Relaxed surfaces of BiInO2 (P63/mmc)

Miller indices refer to the conventional cell with roughly a = 3.4 Å, c = 14.0 Å. A slab's termination, or an adsorbate's site, needn't be the most stable one. Unless it was free, the lattice is the bulk crystal's, which may come from another functional.

A (10-10) slab (8 Bi, 8 In and 16 O atoms), relaxed in r2SCAN+rVV10:
32
Lattice="3.3344 0 0 0 13.7823 0 0 0 25.0482" pbc="T T F"
Bi 0 10.337 7.234
O 0 7.998 7.406
O 0 12.675 7.406
In 1.667 7.052 8.279
In 1.667 13.621 8.279
O 0 1.056 9.144
Bi 0 3.446 9.113
O 0 5.835 9.144
Bi 1.667 10.337 10.08
O 1.667 7.998 10.216
O 1.667 12.675 10.216
In 0 0.004 11.102
In 0 6.887 11.102
Bi 1.667 3.446 11.887
O 1.667 1.084 12.021
O 1.667 5.807 12.021
O 0 7.975 13.027
O 0 12.698 13.027
Bi 0 10.337 13.161
In 1.667 6.895 13.946
In 1.667 13.778 13.946
O 0 1.107 14.832
O 0 5.784 14.832
Bi 0 3.446 14.968
O 1.667 7.947 15.904
Bi 1.667 10.337 15.936
O 1.667 12.726 15.904
In 0 0.161 16.769
In 0 6.73 16.769
O 1.667 1.107 17.643
O 1.667 5.784 17.643
Bi 1.667 3.446 17.814

A (10-11) slab (16 Bi, 16 In and 32 O atoms), relaxed in r2SCAN+rVV10:
64
Lattice="6.6688 0 0 1.6672 14.0816 0 0 0 25.7653" pbc="T T F"
In 1.667 14.059 7.235
O 1.668 8.011 8.123
O 5.001 8.009 8.128
Bi 1.668 10.316 8.3
Bi 5.002 10.38 8.328
O 1.519 0.919 8.576
O 5.151 0.918 8.575
Bi 1.643 3.039 8.802
Bi 5.028 3.04 8.804
In 3.34 6.901 8.818
In 6.664 6.902 8.817
O 1.667 12.534 9.008
O 5.001 12.403 9.19
O 1.667 5.573 9.386
O 5.002 5.561 9.402
In 3.356 13.478 10.028
In 6.647 13.479 10.028
O 3.331 7.475 10.897
O 6.672 7.477 10.897
Bi 3.329 9.819 11.145
Bi 6.674 9.82 11.145
O 3.334 0.303 11.247
O 6.669 0.29 11.263
In 1.666 6.164 11.501
In 5.003 6.167 11.506
Bi 3.335 2.58 11.585
Bi 6.67 2.553 11.591
O 3.322 12.052 11.738
O 6.681 12.053 11.738
O 3.333 4.904 12.157
O 6.671 4.906 12.16
In 1.667 12.906 12.889
In 5.002 12.888 12.877
O 1.669 6.809 13.608
O 5 6.807 13.606
O 3.347 13.742 14.027
O 6.656 13.741 14.028
Bi 1.666 9.133 14.181
Bi 5 9.16 14.174
In 3.336 5.549 14.265
In 6.668 5.546 14.259
O 1.667 11.41 14.519
O 5.001 11.423 14.502
Bi 1.673 1.894 14.62
Bi 4.996 1.893 14.62
O 1.67 4.238 14.868
O 4.998 4.236 14.869
In 3.313 12.316 15.737
In 6.691 12.316 15.738
O 3.335 6.139 16.379
O 6.668 6.151 16.363
O 1.668 13.391 16.575
O 5.001 13.26 16.757
In 1.662 4.812 16.947
In 5.007 4.81 16.948
Bi 3.359 8.674 16.963
Bi 6.643 8.673 16.962
O 3.483 10.794 17.19
O 6.519 10.795 17.19
Bi 6.669 1.333 17.437
Bi 3.334 1.397 17.466
O 3.334 3.702 17.643
O 6.669 3.704 17.637
In 5.002 11.735 18.53

A (21-30) slab (20 Bi, 20 In and 40 O atoms), relaxed in r2SCAN+rVV10:
80
Lattice="8.8221 0 0 0 13.7823 0 0 0 25.0106" pbc="T T F"
Bi 0.694 10.337 7.323
O 0.74 7.944 7.379
O 0.74 12.729 7.379
In 2.433 0.023 7.837
In 2.433 6.868 7.837
O 4.155 1.099 8.023
Bi 4.255 3.446 7.975
O 4.155 5.792 8.023
Bi 6.255 10.337 8.236
O 6.384 8.037 8.464
O 6.384 12.637 8.464
In 8.19 7.08 8.795
In 8.19 13.594 8.795
Bi 1.096 3.446 8.983
O 1.122 1.09 9.154
O 1.122 5.802 9.154
Bi 3.182 10.337 9.328
O 3.151 7.995 9.5
O 3.151 12.679 9.5
In 5.066 6.893 9.691
In 5.066 13.781 9.691
Bi 6.88 3.446 9.96
O 6.946 1.072 10.105
O 6.946 5.82 10.105
Bi 0.03 10.337 10.429
O 0.036 8.009 10.618
O 0.036 12.664 10.618
In 1.906 0.006 10.933
In 1.906 6.885 10.933
Bi 3.768 3.446 11.077
O 3.796 1.079 11.2
O 3.796 5.812 11.2
Bi 5.754 10.337 11.511
O 5.681 7.968 11.581
O 5.681 12.705 11.581
In 7.532 0.012 11.986
In 7.532 6.879 11.986
Bi 0.606 3.446 12.24
O 0.605 1.088 12.308
O 0.605 5.803 12.308
O 2.546 7.979 12.703
O 2.546 12.694 12.703
Bi 2.544 10.337 12.771
In 4.441 6.903 13.024
In 4.441 13.771 13.024
O 6.292 1.077 13.43
O 6.292 5.814 13.43
Bi 6.219 3.446 13.5
O 8.176 7.97 13.81
O 8.176 12.703 13.81
Bi 8.205 10.337 13.934
In 1.245 6.898 14.078
In 1.245 13.776 14.078
O 3.115 1.118 14.392
O 3.115 5.773 14.392
Bi 3.121 3.446 14.582
O 5.027 7.963 14.905
O 5.027 12.711 14.905
Bi 5.093 10.337 15.051
In 6.906 0.002 15.32
In 6.906 6.889 15.32
O 0 1.103 15.51
O 0 5.788 15.51
Bi 8.791 3.446 15.683
O 2.028 7.981 15.857
O 2.028 12.693 15.857
Bi 2.054 10.337 16.027
In 3.783 0.188 16.216
In 3.783 6.703 16.216
O 5.589 1.146 16.546
O 5.589 5.746 16.546
Bi 5.718 3.446 16.774
O 7.818 7.991 16.988
Bi 7.718 10.337 17.036
O 7.818 12.683 16.988
In 0.718 6.914 17.174
In 0.718 13.759 17.174
O 2.411 1.053 17.631
O 2.411 5.838 17.631
Bi 2.456 3.446 17.687

A (20-21) slab (16 Bi, 16 In and 32 O atoms), relaxed in r2SCAN+rVV10 with the first 27 atoms held:
64
Lattice="3.3344 0 0 1.6672 27.7155 0 0 0 27.1446" pbc="T T F"
O 1.667 0.368 11.299
Bi 1.667 2.725 11.545
O 1.667 21.13 11.538
In 3.334 13.106 11.665
O 1.667 5.081 11.792
Bi 1.667 23.486 11.785
O 1.667 25.843 12.032
In 3.334 19.959 12.383
O 1.667 14.076 12.735
O 3.334 7.122 12.974
Bi 1.667 16.432 12.981
In 3.334 26.813 13.101
Bi 3.334 9.478 13.221
O 1.667 18.789 13.228
O 3.334 11.835 13.468
In 1.667 5.951 13.819
O 3.334 0.067 14.171
Bi 3.334 2.424 14.417
O 3.334 20.829 14.41
In 1.667 12.805 14.537
O 3.334 4.78 14.664
Bi 3.334 23.185 14.657
O 3.334 25.542 14.904
In 1.667 19.658 15.255
O 3.334 13.775 15.607
O 1.667 6.821 15.846
Bi 3.334 16.131 15.853
O 3.334 7.671 7.403
Bi 3.334 10.046 7.445
O 3.334 12.351 7.882
In 1.667 6.643 8.153
Bi 3.334 3.034 8.828
In 1.667 13.214 8.847
O 3.334 21.431 8.786
O 3.334 5.309 8.922
Bi 3.334 23.816 8.926
O 3.334 26.105 9.296
In 1.667 20.396 9.543
O 3.334 14.335 9.831
Bi 3.334 16.736 10.119
O 1.667 7.406 10.166
Bi 1.667 9.766 10.224
In 1.667 27.019 10.232
O 3.334 19.093 10.318
O 1.667 12.075 10.679
In 3.334 6.234 10.975
O 3.334 18.445 15.985
In 1.667 26.543 15.967
Bi 1.667 9.194 16.066
O 1.667 11.537 16.375
In 3.334 5.557 16.645
O 3.334 27.593 16.912
O 1.667 20.48 17.288
Bi 1.667 2.209 17.351
O 1.667 4.528 17.425
In 3.334 12.636 17.401
Bi 1.667 23.013 17.507
O 1.667 25.234 17.681
In 3.334 19.205 18.015
O 1.667 13.489 18.363
Bi 1.667 15.819 18.717
O 1.667 18.149 18.775
In 3.334 26.485 18.838
O 1.667 27.101 19.762
